Relaxed crystal structures

Ba2Mg4PtZn3 (P4mm), relaxed in r2SCAN:
{"group": "P4mm", "cell": {"a": 4.543, "c": 12.137}, "sites": [["Ba", "1a", 0, 0, 0], ["Ba", "1b", 0.5, 0.5, 0.486], ["Mg", "2c", 0.5, 0, 0.2519], ["Mg", "2c", 0.5, 0, 0.7437], ["Zn", "1b", 0.5, 0.5, 0.1086], ["Zn", "1b", 0.5, 0.5, 0.8859], ["Pt", "1a", 0, 0, 0.3786], ["Zn", "1a", 0, 0, 0.5942]]}

Ba2Mg4PtHg3 (P4mm), relaxed in r2SCAN:
{"group": "P4mm", "cell": {"a": 4.574, "c": 12.824}, "sites": [["Ba", "1a", 0, 0, 0], ["Ba", "1b", 0.5, 0.5, 0.4869], ["Mg", "2c", 0.5, 0, 0.2612], ["Mg", "2c", 0.5, 0, 0.7416], ["Hg", "1b", 0.5, 0.5, 0.1205], ["Hg", "1b", 0.5, 0.5, 0.8765], ["Pt", "1a", 0, 0, 0.3736], ["Hg", "1a", 0, 0, 0.6005]]}

Ba2Mg4PtHg3 (P4mm), relaxed in r2SCAN:
{"group": "P4mm", "cell": {"a": 4.769, "c": 11.778}, "sites": [["Ba", "1a", 0, 0, 0], ["Ba", "1b", 0.5, 0.5, 0.4978], ["Mg", "2c", 0.5, 0, 0.2656], ["Hg", "2c", 0.5, 0, 0.7445], ["Hg", "1b", 0.5, 0.5, 0.1201], ["Mg", "1b", 0.5, 0.5, 0.8735], ["Pt", "1a", 0, 0, 0.3775], ["Mg", "1a", 0, 0, 0.6057]]}

Ba2Mg2PtZn5 (P4mm), relaxed in r2SCAN:
{"group": "P4mm", "cell": {"a": 4.483, "c": 11.453}, "sites": [["Ba", "1a", 0, 0, 0], ["Ba", "1b", 0.5, 0.5, 0.5292], ["Mg", "2c", 0.5, 0, 0.2761], ["Zn", "2c", 0.5, 0, 0.7659], ["Zn", "1b", 0.5, 0.5, 0.1196], ["Zn", "1b", 0.5, 0.5, 0.8783], ["Pt", "1a", 0, 0, 0.412], ["Zn", "1a", 0, 0, 0.6462]]}

BaSrMg7Pt (P4mm), relaxed in r2SCAN:
{"group": "P4mm", "cell": {"a": 4.641, "c": 13.127}, "sites": [["Sr", "1a", 0, 0, 0], ["Ba", "1b", 0.5, 0.5, 0.4778], ["Mg", "2c", 0.5, 0, 0.2663], ["Mg", "2c", 0.5, 0, 0.7385], ["Mg", "1b", 0.5, 0.5, 0.114], ["Mg", "1b", 0.5, 0.5, 0.8879], ["Pt", "1a", 0, 0, 0.3754], ["Mg", "1a", 0, 0, 0.581]]}

Ba3Mg6Pt2Cu4 (I4/mmm), relaxed in r2SCAN:
{"group": "I4/mmm", "cell": {"a": 4.429, "c": 35.517}, "sites": [["Ba", "2a", 0, 0, 0], ["Ba", "4e", 0, 0, 0.3347], ["Mg", "8g", 0, 0.5, 0.0843], ["Mg", "4d", 0, 0.5, 0.25], ["Cu", "4e", 0, 0, 0.4641], ["Cu", "4e", 0, 0, 0.2022], ["Pt", "4e", 0, 0, 0.1288]]}

Ba2Mg3PtZn4 (Pmm2), relaxed in r2SCAN:
{"group": "Pmm2", "cell": {"a": 4.445, "b": 4.431, "c": 12.158}, "sites": [["Ba", "1a", 0, 0, 0], ["Ba", "1d", 0.5, 0.5, 0.5037], ["Mg", "1c", 0.5, 0, 0.264], ["Mg", "1b", 0, 0.5, 0.263], ["Mg", "1c", 0.5, 0, 0.7512], ["Zn", "1b", 0, 0.5, 0.7543], ["Zn", "1d", 0.5, 0.5, 0.1147], ["Zn", "1d", 0.5, 0.5, 0.8839], ["Pt", "1a", 0, 0, 0.3951], ["Zn", "1a", 0, 0, 0.6156]]}
